Relaxed surfaces of CdPbPdPt (Cmcm)

Miller indices refer to the conventional cell with roughly a = 3.8 Å, b = 19.2 Å, c = 4.2 Å. A slab's termination, or an adsorbate's site, needn't be the most stable one. Unless it was free, the lattice is the bulk crystal's, which may come from another functional.

A (010) slab with SH added as an adsorbate (Cd8HPb8Pd8Pt8S), relaxed in RPBE with the first 16 atoms held:
34
Lattice="0 8.4512 0 -7.7846 -4.2256 0 0 0 22.0683" pbc="T T F"
Pb -3.892 -1.056 5.973
Pb -3.892 3.169 5.973
Pb 0 3.169 5.973
Pb 0 7.395 5.973
Pt -5.838 -3.169 6.645
Pt -5.838 1.056 6.645
Pt -1.946 1.056 6.645
Pt -1.946 5.282 6.645
Pd -5.838 -1.056 8.66
Pd -1.946 -1.056 8.66
Cd -3.892 1.056 8.706
Cd 0 1.056 8.706
Pd -5.838 3.169 8.66
Pd -1.946 3.169 8.66
Cd -3.892 5.282 8.706
Cd 0 5.282 8.706
Cd -7.714 -1.066 10.843
Cd -0.018 7.402 10.845
Cd -3.956 -1.042 10.855
Pd -5.857 1.056 10.941
Pd -1.942 1.062 10.876
Cd -3.878 3.153 10.86
Pd -5.828 5.282 10.934
Pd -1.956 5.286 10.883
Pt -2.071 -1.02 12.874
Pt -5.851 3.166 12.917
Pt -1.792 3.159 12.864
Pt -5.822 -1.15 13.06
Pb -3.833 5.174 13.544
Pb -0.071 5.379 13.534
Pb -0.042 0.975 13.607
Pb -3.919 1.123 13.666
S -5.725 -0.736 15.447
H -4.587 -1.385 15.808

A (010) slab with NH3 added as an adsorbate (Cd8H3NPb8Pd8Pt8), relaxed in RPBE with the first 16 atoms held:
36
Lattice="0 8.4512 0 -7.7846 -4.2256 0 0 0 22.0683" pbc="T T F"
Pb -3.892 -1.056 5.973
Pb -3.892 3.169 5.973
Pb 0 3.169 5.973
Pb 0 7.395 5.973
Pt -5.838 -3.169 6.645
Pt -5.838 1.056 6.645
Pt -1.946 1.056 6.645
Pt -1.946 5.282 6.645
Pd -5.838 -1.056 8.66
Pd -1.946 -1.056 8.66
Cd -3.892 1.056 8.706
Cd 0 1.056 8.706
Pd -5.838 3.169 8.66
Pd -1.946 3.169 8.66
Cd -3.892 5.282 8.706
Cd 0 5.282 8.706
Cd 0 3.175 10.845
Cd -0.001 7.388 10.847
Pd -5.841 -3.169 10.901
Cd -3.892 -1.056 10.854
Pd -5.825 1.056 10.889
Pd -1.945 1.057 10.9
Cd -3.893 3.17 10.854
Pd -1.959 5.282 10.89
Pt -5.846 -1.053 12.907
Pt -5.85 3.161 12.909
Pt -1.939 3.174 12.907
Pt -1.937 7.386 12.911
Pb -3.889 1.054 13.573
Pb -0.001 1.058 13.561
Pb -3.897 5.279 13.573
Pb -0.001 5.279 13.626
N -0.15 5.804 16.594
H -0.941 6.45 16.648
H -7.103 2.103 16.873
H -0.303 5.076 17.296

A (010) slab with NH3 added as an adsorbate (Cd8H3NPb8Pd8Pt8), relaxed in RPBE with the first 16 atoms held:
36
Lattice="0 8.4512 0 -7.7846 -4.2256 0 0 0 22.0683" pbc="T T F"
Pb -3.892 -1.056 5.973
Pb -3.892 3.169 5.973
Pb 0 3.169 5.973
Pb 0 7.395 5.973
Pt -5.838 -3.169 6.645
Pt -5.838 1.056 6.645
Pt -1.946 1.056 6.645
Pt -1.946 5.282 6.645
Pd -5.838 -1.056 8.66
Pd -1.946 -1.056 8.66
Cd -3.892 1.056 8.706
Cd 0 1.056 8.706
Pd -5.838 3.169 8.66
Pd -1.946 3.169 8.66
Cd -3.892 5.282 8.706
Cd 0 5.282 8.706
Cd -3.893 -1.058 10.85
Cd -3.89 3.171 10.848
Cd 0 3.167 10.85
Cd -0.003 7.397 10.848
Pd -5.838 -3.169 10.899
Pd -5.838 1.056 10.897
Pd -1.949 1.056 10.9
Pd -1.944 5.282 10.9
Pt -5.838 -1.055 12.906
Pt -1.948 -1.057 12.908
Pt -5.838 3.167 12.898
Pt -1.944 3.168 12.908
Pb -7.778 -3.174 13.593
Pb -3.889 1.058 13.579
Pb -3.898 5.278 13.593
Pb -0.004 5.284 13.579
H -6.651 -1.345 17.118
H -5.025 -1.345 17.118
N -5.838 -1.836 17.498
H -5.838 -1.64 18.502
